Relaxed structures from a DFT study of a free-standing (011) film of 8 cation layers cut from polar orthorhombic (Pca21) Hf0.5Zr0.5O2; polar axis c, Hf and Zr in alternate planes, with 1 × (NH2⁻ added on the positive face and H⁺ added on the negative face) per 37 Å² cell

They can include metastable forms, forms that only their symmetry keeps from distorting, and reference structures, such as a clean host or a free molecule. Many lattices were held, and may come from another functional. Learned potentials proposed many of the starting structures, and made any amorphous part.

A film (3 H, 8 Hf, 1 N, 32 O and 8 Zr atoms), relaxed in r2SCAN+rVV10:
52
Lattice="5.2481 0 0 0.0182 7.1418 0 0 0 29.9" pbc="T T F"
H 4.612 0.132 7.022
H 0.233 5.889 7.27
N 5.109 6.715 7.717
O 4.029 1.738 9.522
Hf 0.105 0.173 9.641
O 1.337 1.834 9.609
O 0.867 5.29 9.991
Zr 0.013 3.395 10.117
O 3.521 4.393 10.051
Hf 2.749 1.672 11.152
O 3.94 6.957 11.17
Zr 2.451 5.372 11.364
O 1.301 0.162 11.51
O 1.62 3.367 11.806
O 4.439 2.685 11.868
O 3.869 5.129 13.038
Zr 5.04 7.069 13.082
O 3.193 0.965 13.347
O 1.247 5.447 13.324
Hf 0.155 3.613 13.402
O 0.623 1.571 13.955
O 3.979 3.366 14.883
Hf 2.784 5.239 14.886
Zr 2.435 1.721 15.038
O 1.388 3.654 15.139
O 4.527 6.41 15.136
O 1.908 6.88 15.706
O 3.813 1.562 16.668
Zr 5.037 3.418 16.78
Hf 0.135 7.124 16.827
O 1.182 1.831 16.94
O 3.248 4.604 16.912
O 0.612 5.141 17.454
O 3.976 6.901 18.404
Hf 2.73 1.654 18.486
Zr 2.395 5.28 18.592
O 1.339 0.046 18.722
O 4.463 2.854 18.789
O 1.825 3.311 19.246
O 3.781 5.129 20.227
Zr 5.042 6.959 20.23
O 3.254 1.018 20.454
O 1.172 5.372 20.522
Hf 0.046 3.527 20.603
O 0.612 1.531 20.996
Hf 2.673 5.136 21.98
Zr 2.341 1.676 22.071
O 3.83 3.277 22.056
O 1.38 3.579 22.334
O 4.543 6.295 22.262
O 2.038 6.936 22.803
H 0.03 6.44 22.878

A film (3 H, 8 Hf, 1 N, 32 O and 8 Zr atoms), relaxed in r2SCAN+rVV10:
52
Lattice="5.2481 0 0 0.0182 7.1418 0 0 0 29.9" pbc="T T F"
H 4.604 0.13 6.996
H 0.225 5.887 7.24
N 5.104 6.713 7.689
O 4.026 1.736 9.494
Hf 0.102 0.17 9.613
O 1.333 1.832 9.582
O 3.517 4.391 10.022
O 0.863 5.287 9.964
Zr 0.009 3.394 10.09
Hf 2.746 1.669 11.123
O 3.938 6.955 11.142
Zr 2.449 5.37 11.337
O 1.298 0.16 11.482
O 4.434 2.684 11.841
O 1.617 3.366 11.779
O 3.868 5.129 13.009
Zr 5.039 7.066 13.057
O 3.19 0.956 13.32
O 1.247 5.446 13.296
Hf 0.152 3.614 13.373
O 0.619 1.571 13.925
O 3.972 3.364 14.852
Hf 2.785 5.242 14.859
Zr 2.429 1.718 15.006
O 1.384 3.656 15.111
O 4.53 6.403 15.115
O 1.904 6.877 15.686
O 3.817 1.551 16.625
Zr 5.039 3.417 16.743
Hf 0.132 7.123 16.818
O 1.184 1.832 16.903
O 3.251 4.605 16.888
O 0.609 5.137 17.432
Hf 2.733 1.645 18.433
O 3.969 6.911 18.404
Zr 2.392 5.312 18.551
O 1.345 0.047 18.688
O 4.497 2.813 18.739
O 1.84 3.323 19.204
O 3.84 5.048 20.131
Zr 5.001 6.95 20.287
O 3.253 1.097 20.408
Hf 0.127 3.497 20.512
O 1.215 5.389 20.543
O 0.672 1.515 20.984
Hf 2.815 5.1 21.901
Zr 2.412 1.723 22.047
O 3.908 3.29 22.034
O 4.332 6.457 22.186
O 1.455 3.52 22.285
H 0.864 6.776 22.904
O 1.841 6.898 22.867
